Relaxed surfaces of SrCd4Ge2 (Cmmm)

Miller indices refer to the conventional cell with roughly a = 4.5 Å, b = 16.6 Å, c = 4.5 Å. A slab's termination, or an adsorbate's site, needn't be the most stable one. Unless it was free, the lattice is the bulk crystal's, which may come from another functional.

A (041) slab (12 Cd, 6 Ge and 3 Sr atoms), relaxed in RPBE:
21
Lattice="4.5677 0 0 2.2839 12.4031 0 0 0 23.1735" pbc="T T F"
Ge 4.571 4.913 7.751
Cd 4.573 7.756 7.893
Cd 4.572 10.825 8.051
Sr 2.286 2.425 8.437
Ge 2.288 12.27 8.747
Cd 2.287 5.99 8.943
Cd 2.287 9.216 9.354
Cd 4.569 4.491 10.62
Ge 4.566 1.419 10.888
Cd 4.568 7.516 11.205
Sr 4.568 11.342 11.587
Cd 2.284 2.765 11.969
Ge 2.286 8.861 12.286
Cd 2.282 5.789 12.554
Cd 4.564 1.065 13.819
Cd 4.564 4.291 14.231
Ge 2.28 10.414 14.427
Sr 4.565 7.855 14.736
Cd 4.563 11.858 15.122
Cd 2.279 2.525 15.281
Ge 2.281 5.368 15.422

A (041) slab with H added as an adsorbate (24 Cd, 12 Ge, 1 H and 6 Sr atoms), relaxed in RPBE with the first 22 atoms held:
43
Lattice="9.1355 0 0 2.2839 12.4031 0 0 0 23.1735" pbc="T T F"
Ge 4.571 4.913 6.501
Ge 9.138 4.913 6.501
Cd 4.573 7.756 6.643
Cd 9.14 7.756 6.643
Cd 4.572 10.825 6.801
Cd 9.14 10.825 6.801
Sr 2.286 2.425 7.187
Sr 6.854 2.425 7.187
Ge 2.288 12.27 7.497
Ge 6.856 12.27 7.497
Cd 2.287 5.99 7.693
Cd 6.855 5.99 7.693
Cd 2.287 9.216 8.104
Cd 6.855 9.216 8.104
Cd 4.569 4.491 9.37
Cd 9.137 4.491 9.37
Ge 4.566 1.419 9.638
Ge 9.134 1.419 9.638
Cd 4.568 7.516 9.955
Cd 9.135 7.516 9.955
Sr 4.568 11.342 10.337
Sr 9.135 11.342 10.337
Cd 2.302 2.807 10.718
Cd 6.828 2.816 10.726
Ge 2.286 8.882 11.016
Ge 6.841 8.92 11.052
Cd 2.223 5.825 11.304
Cd 6.905 5.842 11.315
Cd 4.556 1.125 12.53
Cd 9.131 1.465 12.597
Cd 4.569 4.359 12.771
Ge 2.285 10.534 13.141
Cd 9.131 4.487 13.23
Ge 6.84 10.534 13.178
Sr 4.571 7.932 13.49
Sr 9.122 7.981 13.497
Cd 4.554 12.039 13.913
Cd 9.139 12.035 13.884
Cd 2.367 2.65 14.115
Cd 6.758 2.66 14.102
Ge 2.374 5.479 14.191
Ge 6.76 5.482 14.208
H 2.287 9.296 14.28

A (041) slab with H added as an adsorbate (24 Cd, 12 Ge, 1 H and 6 Sr atoms), relaxed in RPBE with the first 22 atoms held:
43
Lattice="9.1355 0 0 2.2839 12.4031 0 0 0 23.1735" pbc="T T F"
Ge 4.571 4.913 6.501
Ge 9.138 4.913 6.501
Cd 4.573 7.756 6.643
Cd 9.14 7.756 6.643
Cd 4.572 10.825 6.801
Cd 9.14 10.825 6.801
Sr 2.286 2.425 7.187
Sr 6.854 2.425 7.187
Ge 2.288 12.27 7.497
Ge 6.856 12.27 7.497
Cd 2.287 5.99 7.693
Cd 6.855 5.99 7.693
Cd 2.287 9.216 8.104
Cd 6.855 9.216 8.104
Cd 4.569 4.491 9.37
Cd 9.137 4.491 9.37
Ge 4.566 1.419 9.638
Ge 9.134 1.419 9.638
Cd 4.568 7.516 9.955
Cd 9.135 7.516 9.955
Sr 4.568 11.342 10.337
Sr 9.135 11.342 10.337
Cd 6.852 2.744 10.724
Cd 2.279 2.699 10.877
Ge 2.287 8.886 11.06
Ge 6.836 8.892 11.079
Cd 2.274 5.792 11.314
Cd 6.838 5.772 11.293
Cd 4.543 1.086 12.5
Cd 9.156 1.07 12.506
Cd 4.542 4.288 12.981
Cd 9.144 4.288 12.999
Ge 2.277 10.479 13.204
Ge 6.848 10.494 13.185
Sr 4.56 7.86 13.487
Sr 9.121 7.88 13.493
Cd 9.134 11.924 13.902
Cd 6.844 2.542 13.999
Cd 4.56 11.829 14.008
Cd 2.279 2.629 14.179
Ge 2.277 5.437 14.205
Ge 6.84 5.377 14.172
H 2.311 1.02 15.201

A (041) slab with H added as an adsorbate (24 Cd, 12 Ge, 1 H and 6 Sr atoms), relaxed in RPBE with the first 22 atoms held:
43
Lattice="9.1355 0 0 2.2839 12.4031 0 0 0 23.1735" pbc="T T F"
Ge 4.571 4.913 6.501
Ge 9.138 4.913 6.501
Cd 4.573 7.756 6.643
Cd 9.14 7.756 6.643
Cd 4.572 10.825 6.801
Cd 9.14 10.825 6.801
Sr 2.286 2.425 7.187
Sr 6.854 2.425 7.187
Ge 2.288 12.27 7.497
Ge 6.856 12.27 7.497
Cd 2.287 5.99 7.693
Cd 6.855 5.99 7.693
Cd 2.287 9.216 8.104
Cd 6.855 9.216 8.104
Cd 4.569 4.491 9.37
Cd 9.137 4.491 9.37
Ge 4.566 1.419 9.638
Ge 9.134 1.419 9.638
Cd 4.568 7.516 9.955
Cd 9.135 7.516 9.955
Sr 4.568 11.342 10.337
Sr 9.135 11.342 10.337
Cd 6.851 2.728 10.758
Cd 2.279 2.725 10.879
Ge 2.281 8.897 11.067
Ge 6.845 8.883 11.061
Cd 2.281 5.805 11.175
Cd 6.852 5.807 11.262
Cd 4.572 1.055 12.58
Cd 9.144 1.071 12.601
Cd 4.644 4.231 12.86
Cd 9.069 4.22 12.865
Ge 2.269 10.437 13.194
Ge 6.876 10.411 13.201
Sr 4.552 7.837 13.482
Sr 9.147 7.839 13.479
Ge 2.288 5.184 13.911
Cd 4.577 11.764 13.962
Cd 9.137 11.897 13.955
Cd 6.852 2.515 14.156
Ge 6.857 5.375 14.153
Cd 2.313 2.338 14.256
H 2.316 6.635 14.753

A (041) slab with OH added as an adsorbate (24 Cd, 12 Ge, 1 H, 1 O and 6 Sr atoms), relaxed in RPBE with the first 22 atoms held:
44
Lattice="9.1355 0 0 2.2839 12.4031 0 0 0 23.1735" pbc="T T F"
Ge 4.571 4.913 6.501
Ge 9.138 4.913 6.501
Cd 4.573 7.756 6.643
Cd 9.14 7.756 6.643
Cd 4.572 10.825 6.801
Cd 9.14 10.825 6.801
Sr 2.286 2.425 7.187
Sr 6.854 2.425 7.187
Ge 2.288 12.27 7.497
Ge 6.856 12.27 7.497
Cd 2.287 5.99 7.693
Cd 6.855 5.99 7.693
Cd 2.287 9.216 8.104
Cd 6.855 9.216 8.104
Cd 4.569 4.491 9.37
Cd 9.137 4.491 9.37
Ge 4.566 1.419 9.638
Ge 9.134 1.419 9.638
Cd 4.568 7.516 9.955
Cd 9.135 7.516 9.955
Sr 4.568 11.342 10.337
Sr 9.135 11.342 10.337
Cd 2.288 2.747 10.766
Cd 6.857 5.822 10.893
Cd 6.861 2.705 10.988
Ge 2.287 8.716 11.039
Ge 6.84 8.871 11.002
Cd 2.244 5.677 11.454
Cd 9.143 0.746 12.536
Cd 4.517 0.926 12.518
Ge 6.869 10.502 12.981
Ge 2.233 10.158 13.177
Ge 6.813 4.596 13.276
Sr 4.856 7.621 13.661
Sr 8.839 7.715 13.694
Cd 4.344 3.873 13.843
Cd 2.199 2 14.012
Cd 9.279 4.011 13.969
Cd 4.517 11.397 14.016
Cd 9.159 11.543 14.031
Cd 6.898 1.986 14.237
Ge 2.285 5.537 14.306
O 6.842 7.517 15.013
H 6.846 6.896 15.758

A (041) slab (24 Cd, 12 Ge and 6 Sr atoms), relaxed in RPBE with the first 22 atoms held:
42
Lattice="9.1355 0 0 2.2839 12.4031 0 0 0 23.1735" pbc="T T F"
Ge 4.571 4.913 6.501
Ge 9.138 4.913 6.501
Cd 4.573 7.756 6.643
Cd 9.14 7.756 6.643
Cd 4.572 10.825 6.801
Cd 9.14 10.825 6.801
Sr 2.286 2.425 7.187
Sr 6.854 2.425 7.187
Ge 2.288 12.27 7.497
Ge 6.856 12.27 7.497
Cd 2.287 5.99 7.693
Cd 6.855 5.99 7.693
Cd 2.287 9.216 8.104
Cd 6.855 9.216 8.104
Cd 4.569 4.491 9.37
Cd 9.137 4.491 9.37
Ge 4.566 1.419 9.638
Ge 9.134 1.419 9.638
Cd 4.568 7.516 9.955
Cd 9.135 7.516 9.955
Sr 4.568 11.342 10.337
Sr 9.135 11.342 10.337
Cd 2.281 2.769 10.733
Cd 6.848 2.767 10.735
Ge 2.28 8.878 11.048
Ge 6.848 8.876 11.049
Cd 2.274 5.794 11.282
Cd 6.848 5.792 11.284
Cd 4.565 1.068 12.569
Cd 9.126 1.073 12.571
Cd 4.566 4.298 12.937
Cd 9.132 4.306 12.957
Ge 2.284 10.419 13.2
Ge 6.847 10.419 13.198
Sr 4.562 7.858 13.49
Sr 9.128 7.862 13.492
Cd 4.563 11.887 13.876
Cd 9.133 11.878 13.875
Cd 2.284 2.546 14.022
Cd 6.847 2.551 14.031
Ge 2.285 5.374 14.174
Ge 6.843 5.38 14.178

A (131) slab (12 Cd, 6 Ge and 3 Sr atoms), relaxed in RPBE with the first 7 atoms held:
21
Lattice="6.4606 0 0 1.6164 9.6859 0 0 0 22.3043" pbc="T T F"
Ge 1.614 3.704 10.497
Cd 6.459 1.336 10.994
Cd 3.229 1.406 11.035
Sr 4.844 4.838 11.152
Cd 3.229 8.34 11.31
Cd 6.46 8.27 11.27
Ge 1.614 5.972 11.807
Ge 4.841 5.278 7.527
Cd 3.262 2.964 8.147
Cd 6.491 3.041 8.097
Cd 1.574 0.266 8.239
Cd 4.904 0.267 8.386
Sr 1.631 6.347 8.384
Ge 4.861 7.541 8.805
Ge 4.828 2.135 13.499
Sr 1.597 3.328 13.921
Cd 4.785 9.409 13.919
Cd 1.654 9.41 14.066
Cd 3.198 6.635 14.207
Cd 6.427 6.711 14.158
Ge 4.847 4.398 14.778

A (131) slab (12 Cd, 6 Ge and 3 Sr atoms), relaxed in RPBE with the first 11 atoms held:
21
Lattice="6.4606 0 0 1.6164 9.6859 0 0 0 22.3043" pbc="T T F"
Ge 4.841 5.278 6.277
Cd 6.491 3.041 6.847
Cd 3.262 2.964 6.897
Cd 1.574 0.266 6.989
Cd 4.904 0.267 7.136
Sr 1.631 6.347 7.134
Ge 4.861 7.541 7.555
Ge 1.614 3.704 9.247
Cd 6.459 1.336 9.744
Cd 3.229 1.406 9.785
Sr 4.844 4.838 9.902
Cd 3.249 8.377 9.879
Cd 6.412 8.308 9.95
Ge 1.638 5.997 10.458
Ge 4.842 2.137 12.233
Sr 1.612 3.356 12.64
Cd 4.788 9.406 12.612
Cd 1.666 9.394 12.747
Cd 6.453 6.721 12.818
Cd 3.212 6.667 12.856
Ge 4.86 4.429 13.476

A (131) slab with H added as an adsorbate (12 Cd, 6 Ge, 1 H and 3 Sr atoms), relaxed in RPBE with the first 11 atoms held:
22
Lattice="6.4606 0 0 1.6164 9.6859 0 0 0 22.3043" pbc="T T F"
Ge 4.841 5.278 6.277
Cd 6.491 3.041 6.847
Cd 3.262 2.964 6.897
Cd 1.574 0.266 6.989
Cd 4.904 0.267 7.136
Sr 1.631 6.347 7.134
Ge 4.861 7.541 7.555
Ge 1.614 3.704 9.247
Cd 6.459 1.336 9.744
Cd 3.229 1.406 9.785
Sr 4.844 4.838 9.902
Cd 6.391 8.305 9.937
Cd 3.246 8.369 9.903
Ge 1.619 6.04 10.419
Ge 4.83 1.988 12.204
Sr 1.615 3.329 12.545
Cd 4.762 9.389 12.651
Cd 3.151 6.731 12.857
Cd 6.51 6.819 12.858
Cd 1.696 9.463 12.9
Ge 4.88 4.513 13.196
H 4.839 4.277 14.758

A (131) slab with H added as an adsorbate (12 Cd, 6 Ge, 1 H and 3 Sr atoms), relaxed in RPBE with the first 11 atoms held:
22
Lattice="6.4606 0 0 1.6164 9.6859 0 0 0 22.3043" pbc="T T F"
Ge 4.841 5.278 6.277
Cd 6.491 3.041 6.847
Cd 3.262 2.964 6.897
Cd 1.574 0.266 6.989
Cd 4.904 0.267 7.136
Sr 1.631 6.347 7.134
Ge 4.861 7.541 7.555
Ge 1.614 3.704 9.247
Cd 6.459 1.336 9.744
Cd 3.229 1.406 9.785
Sr 4.844 4.838 9.902
Cd 3.264 8.389 9.908
Cd 6.394 8.27 9.987
Ge 1.657 6.055 10.472
H 5.844 4.719 12.062
Ge 4.828 1.984 12.292
Sr 1.618 3.401 12.577
Cd 4.822 9.399 12.67
Cd 3.328 6.702 12.81
Cd 1.819 9.542 12.888
Cd 6.666 6.962 13.255
Ge 5.027 4.467 13.486

A (131) slab with OH added as an adsorbate (12 Cd, 6 Ge, 1 H, 1 O and 3 Sr atoms), relaxed in RPBE with the first 11 atoms held:
23
Lattice="6.4606 0 0 1.6164 9.6859 0 0 0 22.3043" pbc="T T F"
Ge 4.841 5.278 6.277
Cd 6.491 3.041 6.847
Cd 3.262 2.964 6.897
Cd 1.574 0.266 6.989
Cd 4.904 0.267 7.136
Sr 1.631 6.347 7.134
Ge 4.861 7.541 7.555
Ge 1.614 3.704 9.247
Cd 6.459 1.336 9.744
Cd 3.229 1.406 9.785
Sr 4.844 4.838 9.902
Cd 6.459 8.272 9.824
Cd 3.263 8.405 9.941
Ge 1.62 5.985 10.457
Ge 4.898 2.163 12.031
Cd 4.924 9.328 12.526
Sr 1.64 3.14 12.788
Cd 3.263 6.595 12.775
Cd 7.98 9.29 12.847
Cd 6.497 6.577 12.875
Ge 4.855 4.354 13.471
O 1.642 0.966 13.881
H 1.739 0.696 14.808

A (041) slab with C added as an adsorbate (1 C, 24 Cd, 12 Ge and 6 Sr atoms), relaxed in RPBE with the first 22 atoms held:
43
Lattice="9.1355 0 0 2.2839 12.4031 0 0 0 23.1735" pbc="T T F"
Ge 4.571 4.913 6.501
Ge 9.138 4.913 6.501
Cd 4.573 7.756 6.643
Cd 9.14 7.756 6.643
Cd 4.572 10.825 6.801
Cd 9.14 10.825 6.801
Sr 2.286 2.425 7.187
Sr 6.854 2.425 7.187
Ge 2.288 12.27 7.497
Ge 6.856 12.27 7.497
Cd 2.287 5.99 7.693
Cd 6.855 5.99 7.693
Cd 2.287 9.216 8.104
Cd 6.855 9.216 8.104
Cd 4.569 4.491 9.37
Cd 9.137 4.491 9.37
Ge 4.566 1.419 9.638
Ge 9.134 1.419 9.638
Cd 4.568 7.516 9.955
Cd 9.135 7.516 9.955
Sr 4.568 11.342 10.337
Sr 9.135 11.342 10.337
Cd 2.291 2.692 10.804
Cd 6.839 2.693 10.811
Ge 2.255 8.915 11.114
Ge 6.861 8.924 11.112
Cd 2.265 5.822 11.302
Cd 6.884 5.824 11.305
Cd 4.573 4.014 12.509
Cd 4.57 0.999 12.618
Cd 9.13 0.959 12.55
Cd 9.134 4.032 12.587
Ge 2.233 10.503 13.242
Ge 6.891 10.503 13.241
Sr 9.134 7.907 13.491
Sr 4.558 8.17 13.461
Cd 4.572 11.872 14.025
Cd 9.129 11.918 14.076
Cd 2.26 2.528 14.181
Cd 6.89 2.548 14.195
C 4.58 5.598 14.283
Ge 2.688 5.453 14.486
Ge 6.477 5.477 14.478

A (041) slab with C added as an adsorbate (1 C, 24 Cd, 12 Ge and 6 Sr atoms), relaxed in RPBE with the first 22 atoms held:
43
Lattice="9.1355 0 0 2.2839 12.4031 0 0 0 23.1735" pbc="T T F"
Ge 4.571 4.913 6.501
Ge 9.138 4.913 6.501
Cd 4.573 7.756 6.643
Cd 9.14 7.756 6.643
Cd 4.572 10.825 6.801
Cd 9.14 10.825 6.801
Sr 2.286 2.425 7.187
Sr 6.854 2.425 7.187
Ge 2.288 12.27 7.497
Ge 6.856 12.27 7.497
Cd 2.287 5.99 7.693
Cd 6.855 5.99 7.693
Cd 2.287 9.216 8.104
Cd 6.855 9.216 8.104
Cd 4.569 4.491 9.37
Cd 9.137 4.491 9.37
Ge 4.566 1.419 9.638
Ge 9.134 1.419 9.638
Cd 4.568 7.516 9.955
Cd 9.135 7.516 9.955
Sr 4.568 11.342 10.337
Sr 9.135 11.342 10.337
Cd 6.828 2.676 10.726
Cd 2.286 2.715 10.918
Ge 2.281 8.927 10.983
Ge 6.864 8.855 11.063
Cd 2.319 5.796 11.258
Cd 6.755 5.753 11.327
Cd 9.155 0.954 12.557
Cd 4.472 1.089 12.583
Cd 9.021 4.009 12.588
Ge 2.224 10.442 13.125
Ge 6.906 10.421 13.155
Cd 4.382 4.333 13.299
Sr 9.324 7.711 13.47
Sr 4.523 7.859 13.475
C 2.595 6.044 13.64
Cd 4.575 11.622 13.972
Cd 9.1 11.916 13.956
Cd 6.764 2.515 14.1
Ge 6.966 5.329 14.176
Cd 2.186 2.125 14.434
Ge 1.649 4.904 14.789

A (041) slab with C added as an adsorbate (1 C, 24 Cd, 12 Ge and 6 Sr atoms), relaxed in RPBE with the first 22 atoms held:
43
Lattice="9.1355 0 0 2.2839 12.4031 0 0 0 23.1735" pbc="T T F"
Ge 4.571 4.913 6.501
Ge 9.138 4.913 6.501
Cd 4.573 7.756 6.643
Cd 9.14 7.756 6.643
Cd 4.572 10.825 6.801
Cd 9.14 10.825 6.801
Sr 2.286 2.425 7.187
Sr 6.854 2.425 7.187
Ge 2.288 12.27 7.497
Ge 6.856 12.27 7.497
Cd 2.287 5.99 7.693
Cd 6.855 5.99 7.693
Cd 2.287 9.216 8.104
Cd 6.855 9.216 8.104
Cd 4.569 4.491 9.37
Cd 9.137 4.491 9.37
Ge 4.566 1.419 9.638
Ge 9.134 1.419 9.638
Cd 4.568 7.516 9.955
Cd 9.135 7.516 9.955
Sr 4.568 11.342 10.337
Sr 9.135 11.342 10.337
Cd 2.273 2.772 10.792
Cd 6.856 2.817 10.787
Ge 2.275 8.776 10.993
Ge 6.844 8.931 11.062
Cd 2.299 5.793 11.274
Cd 6.847 5.883 11.306
Cd 9.127 1.336 12.642
Cd 4.58 1.403 12.551
C 2.304 9.788 12.582
Cd 9.143 4.502 12.889
Cd 4.59 4.641 13.031
Ge 6.846 10.727 13.011
Sr 4.492 8.227 13.505
Sr 9.219 8.189 13.505
Ge 2.293 11.034 14.022
Cd 4.774 12.278 14.15
Cd 8.947 12.263 14.117
Cd 2.343 2.848 14.165
Cd 6.826 2.852 14.18
Ge 2.247 5.641 14.201
Ge 6.923 5.657 14.216

A (131) slab with C added as an adsorbate (1 C, 12 Cd, 6 Ge and 3 Sr atoms), relaxed in RPBE with the first 11 atoms held:
22
Lattice="6.4606 0 0 1.6164 9.6859 0 0 0 22.3043" pbc="T T F"
Ge 4.841 5.278 6.277
Cd 6.491 3.041 6.847
Cd 3.262 2.964 6.897
Cd 1.574 0.266 6.989
Cd 4.904 0.267 7.136
Sr 1.631 6.347 7.134
Ge 4.861 7.541 7.555
Ge 1.614 3.704 9.247
Cd 6.459 1.336 9.744
Cd 3.229 1.406 9.785
Sr 4.844 4.838 9.902
Cd 6.42 8.298 9.894
Cd 3.245 8.388 9.908
Ge 1.649 6.041 10.438
Ge 4.918 1.99 12.098
Sr 1.572 3.56 12.596
C 4.976 3.808 12.591
Cd 4.686 9.582 12.658
Cd 3.043 6.976 12.918
Cd 6.512 7.206 12.89
Cd 0.159 0.009 13.091
Ge 4.893 5.161 13.874

A (131) slab (12 Cd, 6 Ge and 3 Sr atoms), relaxed in RPBE with the first 11 atoms held:
21
Lattice="6.4606 0 0 1.6164 9.6859 0 0 0 22.3043" pbc="T T F"
Ge 4.841 5.278 6.277
Cd 6.491 3.041 6.847
Cd 3.262 2.964 6.897
Cd 1.574 0.266 6.989
Cd 4.904 0.267 7.136
Sr 1.631 6.347 7.134
Ge 4.861 7.541 7.555
Ge 1.614 3.704 9.247
Cd 6.459 1.336 9.744
Cd 3.229 1.406 9.785
Sr 4.844 4.838 9.902
Cd 6.393 8.316 9.924
Cd 3.244 8.375 9.871
Ge 1.608 6.015 10.45
Ge 4.833 2.162 12.207
Sr 1.603 3.364 12.623
Cd 4.779 9.429 12.599
Cd 1.646 9.412 12.733
Cd 3.227 6.672 12.817
Cd 6.443 6.736 12.827
Ge 4.857 4.438 13.478
